Relaxed crystal structures

Fe2OF3 (P21), relaxed in r2SCAN+U:
{"group": "P2_1", "cell": {"a": 4.688, "b": 4.726, "c": 6.294, "beta": 89.32}, "sites": [["Fe", "2a", 0.7912, 0, 0.8944], ["Fe", "2a", 0.7481, -0.0279, 0.3673], ["O", "2a", 0.0531, 0.2887, 0.8827], ["F", "2a", 0.0453, 0.2913, 0.3653], ["F", "2a", 0.4613, 0.6995, 0.884], ["F", "2a", 0.4385, 0.6717, 0.3639]]}

TlFe2OF5 (Immm), relaxed in r2SCAN+U:
{"group": "Immm", "cell": {"a": 5.674, "b": 5.742, "c": 7.763}, "sites": [["Tl", "2a", 0, 0, 0], ["Fe", "4j", 0.5, 0, 0.2666], ["O", "2d", 0.5, 0, 0.5], ["F", "2b", 0, 0.5, 0.5], ["F", "8k", 0.25, 0.25, 0.25]]}

AgFe2OF5 (Imma), relaxed in r2SCAN+U:
{"group": "Imma", "cell": {"a": 7.403, "b": 7.125, "c": 10.349}, "sites": [["Ag", "4d", 0.25, 0.25, 0.75], ["Fe", "4a", 0, 0, 0], ["Fe", "4c", 0.25, 0.25, 0.25], ["O", "4e", 0, 0.25, 0.9325], ["F", "4e", 0, 0.25, 0.3038], ["F", "16j", 0.1998, 0.0549, 0.1277]]}
